Relaxed structures from a DFT study of these cases:
- a (001) superlattice of rock-salt MgO and BeO; 4 and 2 cation planes in turn, stress-free
- wurtzite BeO; stress-free

They can include metastable forms, forms that only their symmetry keeps from distorting, and reference structures, such as a clean host or a free molecule. Many lattices were held, and may come from another functional. Learned potentials proposed many of the starting structures, and made any amorphous part.

A crystal, started in the rock salt structure (BeMg2O3), relaxed in PBEsol with the lattice free:
{"group": "Pmn2_1", "cell": {"a": 2.96, "b": 11.366, "c": 3.072}, "sites": [["Be", "2a", 0, 0.564, 0.3964], ["Mg", "2a", 0, 0.2738, 0.5072], ["Mg", "2a", 0, 0.9077, 0.5175], ["O", "2a", 0, 0.0914, 0.5187], ["O", "2a", 0, 0.4409, 0.6595], ["O", "2a", 0, 0.7225, 0.5274]]}

A crystal, started in the rock salt structure (BeMg2O3), relaxed in r2SCAN+rVV10 with the lattice free:
{"group": "Pmn2_1", "cell": {"a": 2.943, "b": 11.343, "c": 3.053}, "sites": [["Be", "2a", 0, 0.5636, 0.393], ["Mg", "2a", 0, 0.2729, 0.5104], ["Mg", "2a", 0, 0.9079, 0.5196], ["O", "2a", 0, 0.0911, 0.5205], ["O", "2a", 0, 0.4404, 0.655], ["O", "2a", 0, 0.7234, 0.5283]]}

A crystal, started in the rock salt structure (BeMg2O3), relaxed in LDA with the lattice free:
{"group": "Pmn2_1", "cell": {"a": 2.924, "b": 11.264, "c": 3.033}, "sites": [["Be", "2a", 0, 0.5644, 0.3964], ["Mg", "2a", 0, 0.2733, 0.5087], ["Mg", "2a", 0, 0.9078, 0.5182], ["O", "2a", 0, 0.0912, 0.5192], ["O", "2a", 0, 0.4406, 0.6571], ["O", "2a", 0, 0.723, 0.5271]]}
